Relaxed structures: I4/mcm Ta5Ge3(110) on F-43m BN(110)

1 cell of Ta5Ge3(110) on 4 of BN(110), with [001] along [1-10]; the film is strained by +1.3% and −0.7% in the plane and +0.0% along its normal. The learned potential PET-MAD placed the film on the substrate, for up to three pairs of terminations. DFT then relaxed up to 6 Å on each side of the interface, with the rest of the substrate held and the rest of the film rigid, and the same atoms of each slab alone.

The interface (44 B, 12 Ge, 44 N and 20 Ta atoms), relaxed in r2SCAN+rVV10:
120
Lattice="-5.1061 0 0 -2.5531 -7.2211 0 0 0 40.96" pbc="T T F"
N -6.383 -4.457 6.789
N -3.83 -4.457 6.789
N -3.83 -0.846 6.789
N -1.277 -0.846 6.789
B -5.107 -3.8 7.008
B -2.554 -3.8 7.008
B -5.107 -0.19 7.008
B -2.554 -0.19 7.008
N -5.106 -6.298 8.029
N -2.553 -6.298 8.029
B -6.383 -5.42 8.011
B -3.83 -5.42 8.011
N -5.106 -2.687 8.029
N -2.553 -2.687 8.029
B -3.83 -1.809 8.011
B -1.277 -1.809 8.011
N -6.383 -4.515 9.336
N -3.83 -4.515 9.336
N -3.83 -0.904 9.336
N -1.277 -0.904 9.336
B -5.106 -3.614 9.352
B -2.553 -3.614 9.352
B -5.106 -0.004 9.352
B -2.553 -0.004 9.352
N -5.106 -6.319 10.605
N -2.553 -6.319 10.605
B -6.383 -5.416 10.605
B -3.83 -5.416 10.605
N -5.106 -2.708 10.605
N -2.553 -2.708 10.605
B -3.83 -1.805 10.605
B -1.276 -1.805 10.605
N -6.383 -4.513 11.881
N -3.83 -4.513 11.881
B -5.106 -3.611 11.881
B -2.553 -3.611 11.881
N -3.83 -0.903 11.881
N -1.277 -0.903 11.881
B -2.553 0 11.881
B 0 0 11.881
N -5.106 -6.319 13.158
N -2.553 -6.319 13.158
B -6.383 -5.416 13.158
B -3.83 -5.416 13.158
N -5.106 -2.708 13.158
N -2.553 -2.708 13.158
B -3.83 -1.805 13.158
B -1.276 -1.805 13.158
N -6.383 -4.513 14.434
N -3.83 -4.513 14.434
B -5.106 -3.611 14.434
B -2.553 -3.611 14.434
N -3.83 -0.903 14.434
N -1.277 -0.903 14.434
B -2.553 0 14.434
B 0 0 14.434
N -5.106 -6.319 15.711
N -2.553 -6.319 15.711
B -6.383 -5.416 15.711
B -3.83 -5.416 15.711
N -5.106 -2.708 15.711
N -2.553 -2.708 15.711
B -3.83 -1.805 15.711
B -1.276 -1.805 15.711
N -6.382 -4.514 16.988
N -3.829 -4.519 16.975
B -5.104 -3.61 16.98
B -2.554 -3.611 16.979
N -3.831 -0.895 16.992
N -1.279 -0.903 16.993
B -2.552 -0.003 16.989
B -0.004 -0.003 16.99
N -2.561 -2.683 18.249
N -5.101 -6.327 18.276
N -2.553 -6.326 18.276
B -6.38 -5.429 18.274
B -3.827 -5.444 18.254
N -5.104 -2.685 18.252
B -3.834 -1.787 18.272
B -1.279 -1.813 18.29
N -3.828 -4.484 19.429
N -6.381 -4.496 19.534
B -5.051 -3.612 19.461
B -2.606 -3.611 19.458
B -2.512 -0.091 19.524
B -0.041 -0.09 19.525
N -3.829 -0.876 19.626
N -1.276 -0.921 19.562
Ta -6.381 -6.21 21.162
Ge -3.826 -4.959 21.291
Ta -1.278 -3.276 21.297
Ta -3.829 -2.144 21.631
Ta -1.283 -0.276 21.808
Ge -3.828 -0.069 23.506
Ta -5.122 -4.806 23.569
Ta -2.536 -4.798 23.569
Ge -1.278 -2.324 23.642
Ta -3.827 -2.285 24.963
Ta -1.278 -0.082 24.977
Ge -3.828 -4.797 25.927
Ta -6.371 -6.278 26.026
Ta -1.281 -3.332 26.066
Ge -5.106 -1.193 27.088
Ge -2.553 -1.193 27.089
Ta -3.829 -6.258 28.138
Ta -3.829 -3.349 28.14
Ge -6.382 -4.803 28.279
Ta -1.275 -2.271 29.203
Ta -3.829 -0.113 29.201
Ge -3.832 -7.214 30.648
Ge -3.831 -2.392 30.647
Ta -5.109 -4.804 30.652
Ta -2.548 -4.805 30.655
Ta -1.268 -2.3 32.045
Ta -3.824 -0.091 32.043
Ta -3.822 -6.264 33.12
Ge -6.371 -4.806 33.105
Ta -3.818 -3.344 33.118
Ge -5.098 -1.193 34.216
Ge -2.545 -1.192 34.216

The strained slab of I4/mcm Ta5Ge3(110) alone (12 Ge and 20 Ta atoms), relaxed in r2SCAN+rVV10:
32
Lattice="-5.1061 0 0 -2.5531 -7.2211 0 0 0 26.88" pbc="T T F"
Ge -3.831 -4.786 6.82
Ta -6.392 -6.212 6.98
Ta -1.27 -3.361 6.98
Ta -3.806 -2.235 7.932
Ta -1.302 -0.117 7.932
Ta -5.106 -4.795 9.342
Ta -2.556 -4.778 9.342
Ge -6.396 -7.178 9.372
Ge -1.266 -2.394 9.372
Ta -3.821 -2.266 10.766
Ta -1.287 -0.085 10.765
Ge -3.831 -4.786 11.721
Ta -6.373 -6.257 11.879
Ta -1.288 -3.316 11.879
Ge -5.107 -1.176 12.904
Ge -2.554 -1.176 12.905
Ta -3.831 -6.241 13.954
Ta -3.831 -3.332 13.956
Ge -6.384 -4.786 14.096
Ta -1.277 -2.254 15.019
Ta -3.831 -0.096 15.018
Ge -3.834 -7.196 16.465
Ta -5.111 -4.787 16.469
Ta -2.55 -4.787 16.472
Ge -3.833 -2.375 16.463
Ta -1.27 -2.282 17.861
Ta -3.826 -0.074 17.86
Ta -3.824 -6.247 18.937
Ge -6.373 -4.788 18.922
Ta -3.82 -3.326 18.935
Ge -5.1 -1.176 20.033
Ge -2.547 -1.174 20.033

The interface (44 B, 12 Ge, 44 N and 20 Ta atoms), relaxed in r2SCAN+rVV10:
120
Lattice="-5.1061 0 0 -2.5531 -7.2211 0 0 0 40.96" pbc="T T F"
N -6.383 -4.457 6.539
N -3.83 -4.457 6.539
N -3.83 -0.846 6.539
N -1.277 -0.846 6.539
B -5.107 -3.8 6.758
B -2.554 -3.8 6.758
B -5.107 -0.19 6.758
B -2.554 -0.19 6.758
N -5.106 -6.298 7.78
N -2.553 -6.298 7.78
B -6.383 -5.42 7.762
B -3.83 -5.42 7.762
N -5.106 -2.687 7.78
N -2.553 -2.687 7.78
B -3.83 -1.809 7.762
B -1.277 -1.809 7.762
N -6.383 -4.515 9.087
N -3.83 -4.515 9.087
B -5.106 -3.614 9.103
B -2.553 -3.614 9.103
N -3.83 -0.904 9.087
N -1.277 -0.904 9.087
B -5.106 -0.004 9.103
B -2.553 -0.004 9.103
N -5.106 -6.319 10.355
N -2.553 -6.319 10.355
B -6.383 -5.416 10.355
B -3.83 -5.416 10.355
N -5.106 -2.708 10.355
N -2.553 -2.708 10.355
B -3.83 -1.805 10.355
B -1.276 -1.805 10.355
N -6.383 -4.513 11.632
N -3.83 -4.513 11.632
B -5.106 -3.611 11.632
B -2.553 -3.611 11.632
N -3.83 -0.903 11.632
N -1.277 -0.903 11.632
B -2.553 0 11.632
B 0 0 11.632
N -5.106 -6.319 12.908
N -2.553 -6.319 12.908
B -6.383 -5.416 12.908
B -3.83 -5.416 12.908
N -5.106 -2.708 12.908
N -2.553 -2.708 12.908
B -3.83 -1.805 12.908
B -1.276 -1.805 12.908
N -6.383 -4.513 14.185
N -3.83 -4.513 14.185
B -5.106 -3.611 14.185
B -2.553 -3.611 14.185
N -3.83 -0.903 14.185
N -1.277 -0.903 14.185
B -2.553 0 14.185
B 0 0 14.185
N -5.106 -6.319 15.461
N -2.553 -6.319 15.461
B -6.383 -5.416 15.461
B -3.83 -5.416 15.461
N -5.106 -2.708 15.461
N -2.553 -2.708 15.461
B -3.83 -1.805 15.461
B -1.276 -1.805 15.461
N -6.387 -4.52 16.733
N -3.825 -4.519 16.746
B -5.108 -3.625 16.742
B -2.551 -3.619 16.717
N -3.836 -0.903 16.722
N -1.269 -0.896 16.739
B -5.106 -0.004 16.734
B -2.552 -0.004 16.721
N -5.112 -6.294 18.015
N -2.553 -6.341 18.048
B -6.405 -5.418 18.033
N -5.115 -2.71 18.038
N -2.55 -2.683 17.968
B -3.832 -1.843 17.984
B -1.28 -1.808 18.03
B -3.813 -5.424 18.068
B -2.575 -0.076 19.145
N -6.421 -4.458 19.248
B -5.102 -3.716 19.248
B -2.564 -3.591 19.163
N -3.792 -0.971 19.203
N -3.795 -4.472 19.294
N -1.317 -0.869 19.311
B -5.091 -0.139 19.252
Ge -6.325 -6.402 20.797
Ta -2.594 -1.546 21.147
Ta -2.599 -4.321 21.309
Ge -5.126 -2.874 21.458
Ta -5.21 -0.404 22.523
Ta -4.978 -5.386 22.622
Ge -2.606 -0.555 23.791
Ge -2.475 -5.287 23.855
Ta -3.825 -2.923 23.882
Ta -1.279 -2.894 23.884
Ta -5.105 -5.469 25.315
Ta -5.1 -0.365 25.292
Ge -5.103 -2.911 26.245
Ta -2.549 -4.365 26.386
Ta -2.551 -1.457 26.384
Ge -6.38 -6.522 27.436
Ge -3.827 -6.522 27.435
Ta -5.103 -4.366 28.485
Ta -5.103 -1.457 28.487
Ge -2.55 -2.911 28.627
Ta -2.546 -5.437 29.562
Ta -2.553 -0.384 29.562
Ge -5.073 -5.32 30.971
Ta -3.824 -2.897 31.017
Ta -1.274 -2.927 31.012
Ge -5.137 -0.501 30.971
Ta -2.446 -5.45 32.408
Ta -2.643 -0.373 32.41
Ta -5.085 -4.371 33.416
Ta -5.114 -1.452 33.411
Ge -2.541 -2.912 33.465
Ge -3.828 -6.525 34.425

The strained slab of I4/mcm Ta5Ge3(110) alone (12 Ge and 20 Ta atoms), relaxed in r2SCAN+rVV10:
32
Lattice="-5.1061 0 0 -2.5531 -7.2211 0 0 0 28" pbc="T T F"
Ge -6.398 -6.523 6.99
Ge -5.122 -2.912 7.932
Ta -2.548 -4.408 8.004
Ta -2.59 -1.416 8.004
Ta -5.031 -5.46 9.011
Ta -5.212 -0.363 9.01
Ge -2.523 -5.312 10.449
Ta -3.844 -2.927 10.439
Ta -1.294 -2.897 10.439
Ge -2.615 -0.512 10.448
Ta -5.129 -5.442 11.875
Ta -5.115 -0.383 11.875
Ge -5.121 -2.912 12.809
Ta -2.57 -1.458 12.948
Ta -2.567 -4.367 12.95
Ge -6.398 -6.523 14
Ge -3.845 -6.523 13.999
Ta -5.122 -4.367 15.049
Ta -5.122 -1.458 15.051
Ge -2.568 -2.912 15.191
Ta -2.565 -5.439 16.126
Ta -2.572 -0.386 16.126
Ge -5.091 -5.321 17.535
Ge -5.155 -0.502 17.535
Ta -3.842 -2.899 17.581
Ta -1.292 -2.928 17.576
Ta -2.465 -5.451 18.973
Ta -2.661 -0.375 18.974
Ta -5.103 -4.373 19.98
Ge -2.559 -2.913 20.029
Ta -5.132 -1.453 19.975
Ge -3.846 -6.526 20.989

The interface (44 B, 12 Ge, 44 N and 20 Ta atoms), relaxed in r2SCAN+rVV10:
120
Lattice="-5.1061 0 0 -2.5531 -7.2211 0 0 0 40.96" pbc="T T F"
N -6.383 -4.457 6.718
N -3.83 -4.457 6.718
N -3.83 -0.846 6.718
N -1.277 -0.846 6.718
B -5.107 -3.8 6.938
B -2.554 -3.8 6.938
B -5.107 -0.19 6.938
B -2.554 -0.19 6.938
B -6.383 -5.42 7.941
B -3.83 -5.42 7.941
B -3.83 -1.809 7.941
B -1.277 -1.809 7.941
N -5.106 -6.298 7.959
N -2.553 -6.298 7.959
N -5.106 -2.687 7.959
N -2.553 -2.687 7.959
N -6.383 -4.515 9.266
N -3.83 -4.515 9.266
B -5.106 -3.614 9.282
B -2.553 -3.614 9.282
N -3.83 -0.904 9.266
N -1.277 -0.904 9.266
B -5.106 -0.004 9.282
B -2.553 -0.004 9.282
N -5.106 -6.319 10.535
N -2.553 -6.319 10.535
B -6.383 -5.416 10.535
B -3.83 -5.416 10.535
N -5.106 -2.708 10.535
N -2.553 -2.708 10.535
B -3.83 -1.805 10.535
B -1.276 -1.805 10.535
N -6.383 -4.513 11.811
N -3.83 -4.513 11.811
B -5.106 -3.611 11.811
B -2.553 -3.611 11.811
N -3.83 -0.903 11.811
N -1.277 -0.903 11.811
B -2.553 0 11.811
B 0 0 11.811
N -5.106 -6.319 13.088
N -2.553 -6.319 13.088
B -6.383 -5.416 13.088
B -3.83 -5.416 13.088
N -5.106 -2.708 13.088
N -2.553 -2.708 13.088
B -3.83 -1.805 13.088
B -1.276 -1.805 13.088
N -6.383 -4.513 14.364
N -3.83 -4.513 14.364
B -5.106 -3.611 14.364
B -2.553 -3.611 14.364
N -3.83 -0.903 14.364
N -1.277 -0.903 14.364
B -2.553 0 14.364
B 0 0 14.364
N -5.106 -6.319 15.641
N -2.553 -6.319 15.641
B -6.383 -5.416 15.641
B -3.83 -5.416 15.641
N -5.106 -2.708 15.641
N -2.553 -2.708 15.641
B -3.83 -1.805 15.641
B -1.276 -1.805 15.641
N -6.386 -4.515 16.903
N -3.833 -4.514 16.929
B -5.111 -3.616 16.919
B -2.555 -3.615 16.921
N -3.823 -0.908 16.901
N -1.27 -0.913 16.928
B -5.1 -0.012 16.893
B -2.547 -0.012 16.894
N -5.107 -6.305 18.183
N -2.556 -6.304 18.18
B -6.385 -5.406 18.215
B -3.832 -5.429 18.23
N -5.101 -2.706 18.216
N -2.557 -2.706 18.221
B -1.275 -1.851 18.223
B -3.829 -1.826 18.21
B -5.087 -0.115 19.242
B -2.571 -0.116 19.246
N -6.384 -4.527 19.41
B -5.13 -3.732 19.447
B -2.536 -3.741 19.447
N -3.829 -0.83 19.415
N -3.837 -4.563 19.493
N -1.275 -0.763 19.515
Ge -5.126 -2.596 21.248
Ge -2.548 -2.598 21.252
Ta -3.857 -4.84 21.813
Ge -6.4 -6.218 22.098
Ta -1.271 -0.438 22.078
Ta -3.842 -1.506 23.207
Ta -6.385 -3.777 23.266
Ge -3.837 -3.899 24.52
Ta -5.119 -6.279 24.604
Ta -2.555 -6.282 24.614
Ge -1.284 -1.441 24.587
Ta -6.382 -3.757 26.041
Ta -3.837 -1.598 26.047
Ge -6.385 -6.282 26.969
Ta -3.833 -4.828 27.108
Ta -1.278 -0.515 27.11
Ge -5.109 -2.672 28.16
Ge -2.556 -2.672 28.159
Ta -6.385 -4.828 29.211
Ta -3.832 -0.516 29.209
Ge -3.836 -6.278 29.356
Ta -3.833 -3.758 30.298
Ta -1.281 -1.579 30.296
Ge -6.39 -3.862 31.681
Ge -3.836 -1.478 31.683
Ta -5.109 -6.282 31.754
Ta -2.557 -6.281 31.752
Ta -3.829 -3.729 33.147
Ta -1.28 -1.616 33.148
Ta -6.386 -4.882 34.06
Ta -3.834 -0.456 34.062
Ge -3.827 -6.289 34.227

The strained slab of I4/mcm Ta5Ge3(110) alone (12 Ge and 20 Ta atoms), relaxed in r2SCAN+rVV10:
32
Lattice="-5.1061 0 0 -2.5531 -7.2211 0 0 0 26.88" pbc="T T F"
Ge -5.097 -2.746 6.847
Ge -2.544 -2.746 6.859
Ge -6.374 -6.357 7.917
Ta -3.827 -4.877 7.956
Ta -1.262 -0.616 7.957
Ta -6.365 -3.856 8.981
Ta -3.83 -1.636 8.982
Ta -5.093 -6.357 10.413
Ta -2.55 -6.357 10.412
Ge -3.821 -3.938 10.4
Ge -1.269 -1.555 10.4
Ta -6.368 -3.828 11.861
Ta -3.828 -1.665 11.861
Ge -6.374 -6.357 12.778
Ta -3.823 -4.903 12.918
Ta -1.267 -0.59 12.92
Ge -5.098 -2.747 13.97
Ge -2.545 -2.747 13.968
Ta -6.375 -4.903 15.021
Ta -3.821 -0.591 15.019
Ge -3.825 -6.353 15.166
Ta -3.822 -3.833 16.107
Ta -1.27 -1.654 16.106
Ge -6.379 -3.937 17.491
Ge -3.826 -1.553 17.493
Ta -5.099 -6.357 17.564
Ta -2.546 -6.356 17.561
Ta -3.819 -3.804 18.957
Ta -1.27 -1.691 18.958
Ta -6.375 -4.957 19.869
Ta -3.823 -0.531 19.872
Ge -3.817 -6.364 20.036
